Relaxed structures from a DFT study of the reaction Cl* + H* → HCl(g) (recombinative desorption) at neighbouring atoms of two dimers in one row (Si-Cl and Si-H) on otherwise H-covered Si(001)-2×1, with one Sb atom just under the site

They can include metastable forms and reference structures, such as a clean host or a free molecule. Learned potentials proposed many of the starting structures, and made any amorphous part.

A slab (ClH47SbSi111, net moment 1 μB), relaxed in r2SCAN+rVV10 with the first 64 atoms held:
160
Lattice="15.3748 0 0 0 15.3748 0 0 0 25" pbc="T T F"
H 1.922 0.789 6
H 5.766 0.789 6
H 9.609 0.789 6
H 13.453 0.789 6
H 1.922 3.055 6
H 5.766 3.055 6
H 9.609 3.055 6
H 13.453 3.055 6
H 1.922 4.633 6
H 5.766 4.633 6
H 9.609 4.633 6
H 13.453 4.633 6
H 1.922 6.899 6
H 5.766 6.899 6
H 9.609 6.899 6
H 13.453 6.899 6
H 1.922 8.476 6
H 5.766 8.476 6
H 9.609 8.476 6
H 13.453 8.476 6
H 1.922 10.742 6
H 5.766 10.742 6
H 9.609 10.742 6
H 13.453 10.742 6
H 1.922 12.32 6
H 5.766 12.32 6
H 9.609 12.32 6
H 13.453 12.32 6
H 1.922 14.586 6
H 5.766 14.586 6
H 9.609 14.586 6
H 13.453 14.586 6
Si 1.922 1.922 6.968
Si 5.766 1.922 6.968
Si 9.609 1.922 6.968
Si 13.453 1.922 6.968
Si 1.922 5.766 6.968
Si 5.766 5.766 6.968
Si 9.609 5.766 6.968
Si 13.453 5.766 6.968
Si 1.922 9.609 6.968
Si 5.766 9.609 6.968
Si 9.609 9.609 6.968
Si 13.453 9.609 6.968
Si 1.922 13.453 6.968
Si 5.766 13.453 6.968
Si 9.609 13.453 6.968
Si 13.453 13.453 6.968
Si 0 1.922 8.327
Si 3.844 1.922 8.327
Si 7.687 1.922 8.327
Si 11.531 1.922 8.327
Si 0 5.766 8.327
Si 3.844 5.766 8.327
Si 7.687 5.766 8.327
Si 11.531 5.766 8.327
Si 0 9.609 8.327
Si 3.844 9.609 8.327
Si 7.687 9.609 8.327
Si 11.531 9.609 8.327
Si 0 13.453 8.327
Si 3.844 13.453 8.327
Si 7.687 13.453 8.327
Si 11.531 13.453 8.327
Si 3.886 0.002 9.686
Si 7.663 0.001 9.688
Si 11.571 -0.001 9.682
Si 3.861 3.837 9.674
Si 7.659 3.848 9.688
Si 11.551 3.848 9.694
Si 15.334 3.842 9.681
Si 3.861 7.693 9.676
Si 7.658 7.683 9.687
Si 11.551 7.683 9.694
Si 15.334 7.689 9.68
Si 3.887 11.53 9.685
Si 7.663 11.529 9.688
Si 11.572 11.532 9.682
Si 15.354 11.533 9.678
Si 15.353 15.373 9.678
Si 1.931 -0.001 10.956
Si 9.621 0 10.96
Si 1.911 3.839 10.954
Si 9.599 3.849 10.993
Si 1.91 7.692 10.955
Si 9.599 7.68 10.992
Si 1.932 11.532 10.956
Si 9.621 11.531 10.962
Si 5.776 0.003 11.134
Si 5.75 3.82 11.095
Si 13.449 3.845 11.124
Si 5.751 7.708 11.097
Si 13.448 7.686 11.125
Si 5.775 11.531 11.132
Si 13.469 11.539 11.111
Si 13.468 15.367 11.111
Si 1.932 1.92 12.272
Si 9.636 1.917 12.284
Si 1.873 5.766 12.26
Si 9.628 5.767 12.339
Si 1.933 9.612 12.273
Si 9.64 9.611 12.285
Si 1.934 13.453 12.273
Si 9.625 13.453 12.276
Si 5.604 5.762 12.403
Si 5.781 1.928 12.542
Si 13.476 1.91 12.505
Si 13.439 5.765 12.526
Si 5.774 9.605 12.539
Si 13.478 9.623 12.505
Si 5.777 13.453 12.532
Si 13.468 13.454 12.518
Si 3.67 5.766 13.747
Si 0.118 1.916 13.76
Si 3.741 1.923 13.77
Si 7.833 1.881 13.778
Si 11.464 1.902 13.757
Si 0.084 5.766 13.771
Si 11.446 5.765 13.826
Si 0.12 9.615 13.761
Si 3.74 9.609 13.774
Si 11.468 9.634 13.759
Si 7.826 9.67 13.768
Si 0.12 13.453 13.763
Si 3.745 13.453 13.769
Si 7.811 13.455 13.765
Si 11.445 13.454 13.762
Sb 7.657 5.764 14.063
Si 0.725 -0.001 14.985
Si 3.134 0 14.988
Si 0.705 3.841 14.983
Si 3.113 3.843 14.981
Si 10.936 3.789 15.03
Si 0.707 7.69 14.983
Si 3.116 7.687 14.984
Si 10.948 7.743 15.028
Si 0.725 11.533 14.986
Si 3.133 11.533 14.991
Si 10.838 11.539 14.986
Si 8.435 11.562 14.993
Si 8.435 15.352 14.988
Si 10.839 15.37 14.984
Si 8.593 7.956 15.134
Si 8.585 3.585 15.174
H 0.188 0 16.378
H 3.668 0.002 16.382
H 0.17 3.833 16.377
H 11.537 3.785 16.396
H 3.658 3.871 16.37
H 0.171 7.697 16.376
H 3.66 7.659 16.373
H 11.513 7.748 16.408
H 0.186 11.531 16.378
H 3.668 11.531 16.384
H 7.887 11.543 16.38
H 11.38 11.536 16.377
H 7.894 15.366 16.379
H 11.381 15.373 16.375
H 8.046 3.577 16.563
Cl 7.861 8.007 17.077

A slab (H48SbSi111, net moment 1 μB), relaxed in r2SCAN+rVV10 with the first 64 atoms held:
160
Lattice="15.3748 0 0 0 15.3748 0 0 0 25" pbc="T T F"
H 1.922 0.789 6
H 5.766 0.789 6
H 9.609 0.789 6
H 13.453 0.789 6
H 1.922 3.055 6
H 5.766 3.055 6
H 9.609 3.055 6
H 13.453 3.055 6
H 1.922 4.633 6
H 5.766 4.633 6
H 9.609 4.633 6
H 13.453 4.633 6
H 1.922 6.899 6
H 5.766 6.899 6
H 9.609 6.899 6
H 13.453 6.899 6
H 1.922 8.476 6
H 5.766 8.476 6
H 9.609 8.476 6
H 13.453 8.476 6
H 1.922 10.742 6
H 5.766 10.742 6
H 9.609 10.742 6
H 13.453 10.742 6
H 1.922 12.32 6
H 5.766 12.32 6
H 9.609 12.32 6
H 13.453 12.32 6
H 1.922 14.586 6
H 5.766 14.586 6
H 9.609 14.586 6
H 13.453 14.586 6
Si 1.922 1.922 6.968
Si 5.766 1.922 6.968
Si 9.609 1.922 6.968
Si 13.453 1.922 6.968
Si 1.922 5.766 6.968
Si 5.766 5.766 6.968
Si 9.609 5.766 6.968
Si 13.453 5.766 6.968
Si 1.922 9.609 6.968
Si 5.766 9.609 6.968
Si 9.609 9.609 6.968
Si 13.453 9.609 6.968
Si 1.922 13.453 6.968
Si 5.766 13.453 6.968
Si 9.609 13.453 6.968
Si 13.453 13.453 6.968
Si 0 1.922 8.327
Si 3.844 1.922 8.327
Si 7.687 1.922 8.327
Si 11.531 1.922 8.327
Si 0 5.766 8.327
Si 3.844 5.766 8.327
Si 7.687 5.766 8.327
Si 11.531 5.766 8.327
Si 0 9.609 8.327
Si 3.844 9.609 8.327
Si 7.687 9.609 8.327
Si 11.531 9.609 8.327
Si 0 13.453 8.327
Si 3.844 13.453 8.327
Si 7.687 13.453 8.327
Si 11.531 13.453 8.327
Si 3.887 0.002 9.686
Si 7.663 0.002 9.688
Si 11.571 -0.001 9.682
Si 3.861 3.837 9.674
Si 7.658 3.848 9.688
Si 11.55 3.848 9.695
Si 15.334 3.842 9.68
Si 3.862 7.694 9.676
Si 7.658 7.683 9.688
Si 11.551 7.683 9.695
Si 15.334 7.689 9.68
Si 3.889 11.53 9.686
Si 7.664 11.53 9.688
Si 11.572 11.532 9.681
Si 15.355 11.533 9.678
Si 15.354 15.373 9.677
Si 1.931 -0.001 10.956
Si 9.621 0.001 10.961
Si 1.911 3.839 10.954
Si 9.598 3.852 10.995
Si 1.911 7.692 10.954
Si 9.598 7.681 10.994
Si 1.934 11.532 10.955
Si 9.622 11.531 10.961
Si 5.776 0.003 11.134
Si 5.75 3.821 11.095
Si 13.449 3.845 11.124
Si 5.75 7.709 11.097
Si 13.448 7.686 11.124
Si 5.778 11.528 11.135
Si 13.47 11.539 11.11
Si 13.469 15.367 11.111
Si 1.932 1.919 12.272
Si 9.636 1.918 12.286
Si 1.873 5.765 12.259
Si 9.626 5.767 12.344
Si 1.934 9.612 12.272
Si 9.637 9.614 12.286
Si 1.935 13.453 12.272
Si 9.625 13.453 12.276
Si 5.605 5.763 12.4
Si 5.783 1.928 12.542
Si 13.477 1.909 12.504
Si 13.438 5.766 12.525
Si 5.784 9.602 12.544
Si 13.477 9.623 12.504
Si 5.779 13.452 12.531
Si 13.469 13.454 12.517
Si 3.671 5.765 13.742
Si 0.119 1.916 13.76
Si 3.742 1.923 13.769
Si 7.834 1.882 13.781
Si 11.467 1.902 13.757
Si 0.083 5.765 13.77
Si 11.446 5.767 13.827
Si 0.119 9.615 13.759
Si 3.743 9.609 13.77
Si 7.835 9.65 13.783
Si 11.468 9.632 13.757
Si 0.121 13.453 13.762
Si 3.746 13.453 13.768
Si 7.811 13.453 13.766
Si 11.446 13.454 13.762
Sb 7.662 5.767 14.072
Si 3.134 -0.001 14.987
Si 0.705 3.841 14.981
Si 3.113 3.844 14.978
Si 10.941 3.79 15.03
Si 0.706 7.69 14.981
Si 3.115 7.686 14.978
Si 10.945 7.744 15.031
Si 0.726 11.532 14.984
Si 3.134 11.532 14.988
Si 10.84 11.538 14.984
Si 8.436 11.557 14.99
Si 0.726 15.373 14.984
Si 8.437 15.35 14.989
Si 10.841 15.369 14.984
Si 8.59 3.587 15.177
Si 8.594 7.945 15.179
H 0.188 -0.001 16.377
H 3.668 0.002 16.382
H 0.171 3.833 16.376
H 11.543 3.784 16.396
H 3.658 3.873 16.368
H 0.172 7.697 16.375
H 3.659 7.657 16.368
H 11.551 7.748 16.395
H 0.188 11.53 16.377
H 3.668 11.53 16.382
H 7.895 11.544 16.381
H 11.382 11.536 16.376
H 7.897 15.363 16.381
H 11.382 15.372 16.376
H 8.054 3.576 16.567
H 8.06 7.963 16.57

A slab (H46SbSi111, net moment 1 μB), relaxed in r2SCAN+rVV10 with the first 64 atoms held:
158
Lattice="15.3748 0 0 0 15.3748 0 0 0 25" pbc="T T F"
H 1.922 0.789 6
H 5.766 0.789 6
H 9.609 0.789 6
H 13.453 0.789 6
H 1.922 3.055 6
H 5.766 3.055 6
H 9.609 3.055 6
H 13.453 3.055 6
H 1.922 4.633 6
H 5.766 4.633 6
H 9.609 4.633 6
H 13.453 4.633 6
H 1.922 6.899 6
H 5.766 6.899 6
H 9.609 6.899 6
H 13.453 6.899 6
H 1.922 8.476 6
H 5.766 8.476 6
H 9.609 8.476 6
H 13.453 8.476 6
H 1.922 10.742 6
H 5.766 10.742 6
H 9.609 10.742 6
H 13.453 10.742 6
H 1.922 12.32 6
H 5.766 12.32 6
H 9.609 12.32 6
H 13.453 12.32 6
H 1.922 14.586 6
H 5.766 14.586 6
H 9.609 14.586 6
H 13.453 14.586 6
Si 1.922 1.922 6.968
Si 5.766 1.922 6.968
Si 9.609 1.922 6.968
Si 13.453 1.922 6.968
Si 1.922 5.766 6.968
Si 5.766 5.766 6.968
Si 9.609 5.766 6.968
Si 13.453 5.766 6.968
Si 1.922 9.609 6.968
Si 5.766 9.609 6.968
Si 9.609 9.609 6.968
Si 13.453 9.609 6.968
Si 1.922 13.453 6.968
Si 5.766 13.453 6.968
Si 9.609 13.453 6.968
Si 13.453 13.453 6.968
Si 0 1.922 8.327
Si 3.844 1.922 8.327
Si 7.687 1.922 8.327
Si 11.531 1.922 8.327
Si 0 5.766 8.327
Si 3.844 5.766 8.327
Si 7.687 5.766 8.327
Si 11.531 5.766 8.327
Si 0 9.609 8.327
Si 3.844 9.609 8.327
Si 7.687 9.609 8.327
Si 11.531 9.609 8.327
Si 0 13.453 8.327
Si 3.844 13.453 8.327
Si 7.687 13.453 8.327
Si 11.531 13.453 8.327
Si 3.879 0.001 9.685
Si 7.658 0.001 9.686
Si 11.568 0 9.68
Si 15.346 0 9.681
Si 3.863 3.841 9.68
Si 7.654 3.846 9.683
Si 11.567 3.842 9.682
Si 15.334 3.844 9.683
Si 3.865 7.691 9.679
Si 7.656 7.685 9.688
Si 11.565 7.689 9.682
Si 15.335 7.688 9.683
Si 3.885 11.528 9.691
Si 7.659 11.53 9.689
Si 11.562 11.531 9.686
Si 15.344 11.531 9.684
Si 1.911 3.841 10.959
Si 9.61 3.83 10.956
Si 1.913 7.692 10.958
Si 9.614 7.71 10.961
Si 1.925 11.529 10.957
Si 9.611 11.521 10.968
Si 1.924 15.372 10.958
Si 9.616 15.373 10.955
Si 5.756 3.82 11.113
Si 13.448 3.849 11.133
Si 5.753 7.718 11.117
Si 13.45 7.691 11.13
Si 5.776 11.517 11.141
Si 13.455 11.53 11.123
Si 5.768 15.372 11.128
Si 13.459 15.371 11.118
Si 9.695 5.767 12.236
Si 1.921 1.919 12.274
Si 9.622 1.916 12.277
Si 1.882 5.767 12.268
Si 1.925 9.611 12.278
Si 9.603 9.615 12.309
Si 9.616 13.45 12.272
Si 1.925 13.451 12.274
Si 5.762 1.917 12.539
Si 13.46 1.916 12.517
Si 5.626 5.767 12.454
Si 13.435 5.773 12.541
Si 13.446 9.613 12.53
Si 5.767 13.449 12.528
Si 13.457 13.453 12.521
Si 5.799 9.605 12.571
Si 0.108 1.917 13.766
Si 3.728 1.919 13.774
Si 7.806 1.887 13.764
Si 11.44 1.911 13.764
Si 0.087 5.769 13.777
Si 3.672 5.769 13.775
Si 11.417 5.804 13.81
Si 7.826 9.529 13.84
Si 0.105 9.612 13.763
Si 3.74 9.608 13.77
Si 11.427 9.596 13.781
Si 3.736 13.449 13.769
Si 7.796 13.448 13.761
Si 0.111 13.451 13.764
Si 11.431 13.451 13.762
Sb 7.766 5.891 13.917
Si 8.43 11.52 14.912
Si 0.699 3.841 14.988
Si 3.107 3.837 14.993
Si 10.869 3.833 14.993
Si 0.701 7.694 14.992
Si 3.109 7.699 14.997
Si 10.755 7.722 15.041
Si 0.717 11.53 14.986
Si 3.126 11.528 14.99
Si 10.824 11.532 14.98
Si 0.716 15.37 14.987
Si 3.124 15.369 14.991
Si 8.417 15.352 14.989
Si 10.825 15.367 14.986
Si 8.473 3.706 15.082
Si 8.342 7.882 15.513
H 11.485 7.696 16.347
H 3.659 0 16.384
H 11.36 -0.001 16.379
H 0.164 3.834 16.382
H 11.417 3.826 16.381
H 3.649 3.855 16.383
H 0.163 7.695 16.384
H 3.652 7.673 16.386
H 0.18 11.532 16.379
H 3.659 11.532 16.384
H 11.356 11.549 16.375
H 0.178 15.372 16.38
H 7.876 15.373 16.38
H 7.937 3.717 16.473
